Relaxed structures: Fm-3m ZrN(100) on Im-3m V(100)

4 cells of ZrN(100) on 5 of V(100), with [01-1] along [02-1]; the film is strained by +2.8% and +2.8% in the plane and −0.8% along its normal. The learned potential PET-MAD placed the film on the substrate, for up to three pairs of terminations. DFT then relaxed up to 6 Å on each side of the interface, with the rest of the substrate held and the rest of the film rigid, and the same atoms of each slab alone.

The interface (24 N, 40 V and 24 Zr atoms), relaxed in r2SCAN+rVV10:
88
Lattice="2.9789 5.9578 0 -5.9578 2.9789 0 0 0 38.4" pbc="T T F"
V -1.492 1.482 7.344
V -4.471 4.461 7.344
V -1.492 4.461 7.344
V 1.487 4.461 7.344
V -1.492 7.44 7.344
V -2.98 2.973 8.681
V -0.001 2.973 8.681
V -2.98 5.952 8.681
V -0.001 5.952 8.681
V -2.98 8.931 8.681
V -1.49 1.487 10.179
V -4.469 4.466 10.179
V -1.49 4.466 10.179
V 1.489 4.466 10.179
V -1.49 7.445 10.179
V -2.979 2.977 11.704
V 0 2.977 11.704
V -2.979 5.956 11.704
V 0 5.956 11.704
V 2.979 5.956 11.704
V -1.512 1.516 13.154
V 1.468 4.45 13.154
V -4.446 4.496 13.153
V -1.488 4.472 13.24
V -1.466 7.429 13.154
V 0.002 0.011 14.421
V -0.069 2.951 14.692
V -3.015 3.061 14.691
V 0.041 5.897 14.692
V -2.905 6.007 14.691
V -1.696 1.47 16.132
V 1.526 4.272 16.133
V -4.498 4.693 16.13
V -1.274 7.495 16.131
V -1.486 4.484 16.371
V 0.004 0.015 16.877
V -0.513 2.565 17.759
V -3.406 3.514 17.76
V 0.438 5.456 17.76
V -2.455 6.409 17.76
Zr 0.007 0.019 19.649
Zr -2.972 1.508 19.641
Zr 1.495 2.999 19.641
N -0.714 2.271 19.733
N -3.7 3.719 19.733
Zr -1.484 4.487 19.715
N 0.733 5.256 19.734
N -2.252 6.704 19.734
N 0.006 0.02 21.908
N -2.973 1.509 21.919
Zr -0.737 2.24 21.935
N 1.496 2.999 21.919
Zr -3.732 3.742 21.935
Zr 0.765 5.234 21.935
Zr -2.229 6.736 21.935
N -1.483 4.488 21.961
Zr 0.006 0.02 24.207
Zr -2.973 1.509 24.207
N -0.738 2.254 24.207
Zr 1.496 2.999 24.207
N -3.717 3.743 24.207
Zr -1.483 4.488 24.207
N 0.751 5.233 24.207
N -2.228 6.722 24.207
N 0.006 0.02 26.48
N -2.973 1.509 26.48
Zr -0.738 2.254 26.48
N 1.496 2.999 26.48
Zr -3.717 3.743 26.48
N -1.483 4.488 26.48
Zr 0.751 5.233 26.48
Zr -2.228 6.722 26.48
Zr 0.006 0.02 28.737
Zr -2.973 1.51 28.737
Zr 1.496 2.999 28.737
Zr -1.483 4.489 28.737
N -0.737 2.252 28.774
N -3.716 3.742 28.774
N 0.752 5.231 28.774
N -2.226 6.721 28.774
Zr -0.738 2.253 30.903
Zr -3.717 3.743 30.903
Zr 0.751 5.232 30.903
Zr -2.228 6.722 30.903
N 0.009 0.019 31.075
N -2.97 1.508 31.075
N 1.498 2.998 31.075
N -1.481 4.487 31.075

The strained slab of Fm-3m ZrN(100) alone (24 N and 24 Zr atoms), relaxed in r2SCAN+rVV10:
48
Lattice="2.9789 5.9578 0 -5.9578 2.9789 0 0 0 25.6" pbc="T T F"
N -0.736 2.258 7.101
N -3.714 3.748 7.101
N 0.754 5.237 7.101
N -2.225 6.726 7.101
Zr 0.009 0.024 7.256
Zr -2.969 1.514 7.256
Zr 1.498 3.003 7.256
Zr -1.481 4.493 7.256
N 0.009 0.024 9.379
N -2.97 1.514 9.379
Zr -0.736 2.259 9.425
N 1.498 3.003 9.379
Zr -3.715 3.748 9.425
N -1.481 4.493 9.379
Zr 0.754 5.238 9.425
Zr -2.225 6.727 9.425
Zr 0.009 0.025 11.663
Zr -2.97 1.514 11.663
N -0.736 2.259 11.663
Zr 1.498 3.003 11.663
N -3.715 3.748 11.663
Zr -1.48 4.493 11.663
N 0.754 5.238 11.663
N -2.225 6.727 11.663
N 0.009 0.025 13.936
N -2.97 1.514 13.936
Zr -0.736 2.259 13.936
N 1.498 3.003 13.936
Zr -3.715 3.748 13.936
N -1.48 4.493 13.936
Zr 0.754 5.238 13.936
Zr -2.225 6.727 13.936
Zr 0.009 0.025 16.194
Zr -2.97 1.515 16.194
N -0.734 2.257 16.23
Zr 1.498 3.004 16.194
N -3.713 3.747 16.23
Zr -1.481 4.494 16.194
N 0.755 5.236 16.23
N -2.224 6.726 16.23
Zr -0.735 2.258 18.359
Zr -3.714 3.748 18.359
Zr 0.754 5.237 18.359
Zr -2.225 6.727 18.359
N 0.012 0.024 18.531
N -2.967 1.513 18.531
N 1.501 3.003 18.531
N -1.478 4.492 18.531
